Relaxed surfaces of MnS (Ibam)

Miller indices refer to the conventional cell with roughly a = 7.2 Å, b = 10.1 Å, c = 7.2 Å. A slab's termination, or an adsorbate's site, needn't be the most stable one. Unless it was free, the lattice is the bulk crystal's, which may come from another functional.

A (011) slab (24 Mn and 24 S atoms), relaxed in r2SCAN with the first 24 atoms held:
48
Lattice="7.1364 0 0 0.0153 12.5817 0 0 0 24.3121" pbc="T T F"
Mn 4.94 2.089 10.071
Mn 1.379 8.38 10.071
S 6.213 4.098 10.152
S 2.653 10.389 10.152
S 2.688 2.634 10.695
Mn 4.47 5.782 10.704
S 6.264 8.924 10.695
Mn 0.91 12.073 10.704
S 5.725 0.164 11.229
S 2.164 6.455 11.229
Mn 1.106 4.338 11.318
Mn 4.682 10.629 11.318
Mn 2.47 1.953 12.994
Mn 6.045 8.244 12.994
S 4.988 6.127 13.083
S 1.427 12.417 13.083
Mn 6.242 0.508 13.608
S 0.888 3.657 13.617
Mn 2.682 6.799 13.608
S 4.463 9.948 13.617
S 4.499 2.192 14.16
Mn 5.772 4.201 14.241
S 0.938 8.483 14.16
Mn 2.212 10.492 14.241
S 1.248 4.177 7.235
S 4.824 10.468 7.235
S 4.705 2.055 7.644
S 1.145 8.346 7.644
Mn 2.313 6.209 7.731
Mn 5.889 12.5 7.731
Mn 6.06 4.275 7.774
Mn 2.499 10.566 7.774
S 1.077 0.071 8.17
S 4.653 6.361 8.17
Mn 2.314 2.251 8.253
Mn 5.89 8.542 8.253
Mn 1.262 4.04 16.059
S 2.499 6.22 16.142
Mn 4.838 10.331 16.059
S 6.075 12.511 16.142
Mn 4.652 2.016 16.538
Mn 1.092 8.307 16.538
Mn 1.263 0.082 16.581
Mn 4.838 6.373 16.581
S 6.007 4.236 16.668
S 2.446 10.527 16.668
S 2.328 2.114 17.077
S 5.904 8.405 17.077

A (021) slab (72 Mn and 72 S atoms), relaxed in r2SCAN with the first 48 atoms held:
144
Lattice="14.4722 0 0 7.419 17.5611 0 0 0 25.173" pbc="T T F"
S 6.681 0.925 11.276
S 13.917 0.925 11.276
S 4.312 9.701 11.282
S 11.548 9.701 11.282
Mn 4.318 0.835 11.403
Mn 11.554 0.835 11.403
Mn 6.688 9.62 11.397
Mn 13.924 9.62 11.397
Mn 3.71 7.303 11.544
Mn 10.946 7.303 11.544
S 7.328 7.313 11.551
S 14.564 7.313 11.551
Mn 7.419 16.107 11.561
S 11.037 16.098 11.554
Mn 14.655 16.107 11.561
S 18.273 16.098 11.554
Mn 6.628 5.014 11.702
Mn 13.864 5.014 11.702
Mn 11.677 13.791 11.708
Mn 18.913 13.791 11.708
S 4.264 4.925 11.829
S 11.5 4.925 11.829
S 6.816 13.71 11.823
S 14.052 13.71 11.823
S 10.391 12.636 13.344
S 17.627 12.636 13.344
S 7.839 3.851 13.351
S 15.075 3.851 13.351
Mn 2.978 3.771 13.465
Mn 10.215 3.771 13.465
Mn 8.028 12.547 13.471
Mn 15.264 12.547 13.471
S 3.618 1.464 13.619
Mn 7.236 1.454 13.612
S 10.854 1.464 13.619
Mn 14.472 1.454 13.612
S 7.328 10.248 13.622
S 14.564 10.248 13.622
Mn 10.946 10.258 13.629
Mn 18.182 10.258 13.629
Mn 7.967 7.941 13.776
Mn 15.203 7.941 13.776
Mn 10.337 16.726 13.77
Mn 17.573 16.726 13.77
S 10.343 7.861 13.891
S 17.579 7.861 13.891
S 7.974 16.637 13.897
S 15.21 16.637 13.897
S 4.157 3.534 7.04
S 11.393 3.534 7.04
S 7.039 12.309 7.03
S 14.275 12.309 7.03
Mn 6.364 3.095 7.414
Mn 13.6 3.095 7.414
S 0.672 1.377 7.517
S 7.908 1.377 7.517
S 10.471 10.157 7.517
S 17.707 10.157 7.517
Mn 12.144 11.799 7.544
Mn 19.38 11.799 7.544
Mn 3.204 1.474 7.815
Mn 10.44 1.474 7.815
S 6.78 8.237 7.842
S 14.016 8.237 7.842
S 11.7 16.937 7.793
S 18.936 16.937 7.793
Mn 7.994 10.293 7.879
Mn 15.231 10.293 7.879
Mn 13.934 17.206 8.417
Mn 21.17 17.206 8.417
Mn 4.567 8.472 8.563
Mn 11.803 8.472 8.563
S 3.127 6.709 9.209
S 10.363 6.709 9.209
S 8.048 15.47 9.214
S 15.284 15.47 9.214
S 6.923 4.498 9.329
S 14.159 4.498 9.329
Mn 7.947 6.791 9.261
Mn 15.183 6.791 9.261
Mn 6.985 13.215 9.32
Mn 14.222 13.215 9.32
S 11.451 13.251 9.341
S 18.687 13.251 9.341
Mn 10.478 15.547 9.259
Mn 17.714 15.547 9.259
Mn 4.137 4.442 9.37
Mn 11.373 4.442 9.37
Mn 7.961 2.362 9.798
Mn 15.197 2.362 9.798
Mn 10.328 11.122 9.762
Mn 17.564 11.122 9.762
S 3.044 2.285 10.122
S 10.28 2.285 10.122
S 8.037 11.096 10.146
S 15.273 11.096 10.146
S 6.618 6.465 15.027
S 13.854 6.465 15.027
S 11.611 15.276 15.051
S 18.847 15.276 15.051
Mn 4.327 6.439 15.411
Mn 11.563 6.439 15.411
Mn 6.694 15.199 15.375
Mn 13.931 15.199 15.375
S 3.204 4.311 15.832
S 10.44 4.311 15.832
S 7.732 13.063 15.844
Mn 10.518 13.119 15.803
S 14.968 13.063 15.844
Mn 17.754 13.119 15.803
Mn 4.177 2.014 15.914
Mn 11.413 2.014 15.914
Mn 7.67 4.346 15.853
Mn 14.906 4.346 15.853
Mn 6.709 10.77 15.912
Mn 13.945 10.77 15.912
S 6.607 2.091 15.959
S 13.843 2.091 15.959
S 11.528 10.852 15.964
S 18.764 10.852 15.964
Mn 10.088 9.089 16.61
Mn 17.324 9.089 16.61
Mn 0.721 0.355 16.756
Mn 7.957 0.355 16.756
Mn 6.661 7.269 17.294
Mn 13.897 7.269 17.294
S 7.876 9.325 17.331
S 15.112 9.325 17.331
S 2.955 0.625 17.38
S 10.191 0.625 17.38
Mn 11.451 16.088 17.358
Mn 18.687 16.088 17.358
Mn 2.511 5.762 17.629
Mn 9.747 5.762 17.629
S 4.184 7.404 17.656
S 11.42 7.404 17.656
S 13.983 16.184 17.656
S 21.22 16.184 17.656
Mn 8.291 14.466 17.759
Mn 15.527 14.466 17.759
S 7.616 5.252 18.143
S 14.852 5.252 18.143
S 10.498 14.027 18.133
S 17.734 14.027 18.133

A (110) slab (12 Mn and 12 S atoms), relaxed in r2SCAN with the first 11 atoms held:
24
Lattice="7.1747 0 0 3.5873 6.1692 0 0 0 25.2093" pbc="T T F"
Mn 7.175 1.596 10.263
S 1.796 0.035 10.57
S 5.378 0.035 10.57
Mn 3.587 4.645 10.878
Mn 7.175 5.416 11.973
S 7.175 3.069 12.132
S 3.587 3.737 13.077
Mn 1.808 2.104 13.539
Mn 5.367 2.104 13.539
S 3.587 0.471 14
S 7.175 1.139 14.946
S 7.176 5.936 7.196
S 7.176 2.615 8.239
Mn 5.691 4.476 8.313
Mn 8.66 4.478 8.316
S 3.588 3.403 8.836
Mn 3.587 1.012 9.127
Mn 3.594 4.976 15.127
Mn 7.551 5.906 16.318
S 8.925 3.867 16.432
Mn 6.716 2.61 16.743
S 5.428 4.674 16.672
Mn 3.728 3.184 17.447
S 4.929 1.285 17.854

A (121) slab (36 Mn and 36 S atoms), relaxed in r2SCAN with the first 24 atoms held:
72
Lattice="12.4048 0 0 4.1585 11.8746 0 0 0 23.2147" pbc="T T F"
Mn 10.861 0.003 10.708
S 2.582 2.972 10.717
Mn 6.738 5.94 10.708
S 10.864 8.909 10.717
S 8.813 1.41 10.765
S 4.69 7.347 10.765
Mn 13.041 4.375 10.918
Mn 8.918 10.312 10.918
Mn 4.917 2.666 11.178
S 9.094 5.481 11.242
Mn 13.198 8.603 11.178
S 4.971 11.418 11.242
S 5.368 0.469 11.973
Mn 9.545 3.284 12.037
S 13.65 6.406 11.973
Mn 5.422 9.221 12.037
Mn 1.421 1.575 12.296
Mn 9.702 7.512 12.296
S 5.649 4.54 12.449
S 13.931 10.477 12.449
Mn 7.724 0.009 12.507
S 11.88 2.978 12.498
Mn 3.601 5.947 12.507
S 7.756 8.915 12.498
S 8.829 2.825 7.136
S 4.706 8.762 7.136
S 2.865 1.495 7.221
S 11.146 7.433 7.221
Mn 4.613 0.009 7.618
S 2.732 5.516 7.579
Mn 12.895 5.946 7.618
S 11.014 11.453 7.579
Mn 7.568 4.459 8.033
Mn 15.849 10.396 8.033
Mn 3.432 3.434 8.415
Mn 11.714 9.371 8.415
S 11.794 0.77 8.504
S 7.671 6.707 8.504
Mn 7.41 1.582 8.605
Mn 3.287 7.52 8.605
Mn 10.318 2.559 8.907
Mn 6.195 8.496 8.907
S 5.788 3.333 9.076
S 11.636 4.527 9.089
S 14.07 9.27 9.076
S 7.513 10.464 9.089
Mn 1.759 0.583 9.178
Mn 10.04 6.52 9.178
Mn 12.703 5.367 14.037
Mn 8.58 11.304 14.037
S 2.826 1.423 14.125
S 8.674 2.616 14.139
S 11.108 7.36 14.125
S 4.551 8.554 14.139
Mn 4.144 3.391 14.308
Mn 12.425 9.328 14.308
Mn 7.052 4.367 14.61
Mn 15.334 10.304 14.61
S 2.668 5.18 14.711
S 10.95 11.117 14.711
Mn 11.03 2.516 14.8
Mn 6.907 8.453 14.8
Mn 6.894 1.491 15.181
Mn 2.771 7.428 15.181
Mn 1.567 0.004 15.597
S 11.73 0.433 15.636
Mn 9.849 5.941 15.597
S 7.607 6.371 15.636
S 11.597 4.454 15.994
S 7.474 10.392 15.994
S 5.633 3.125 16.079
S 13.914 9.062 16.079
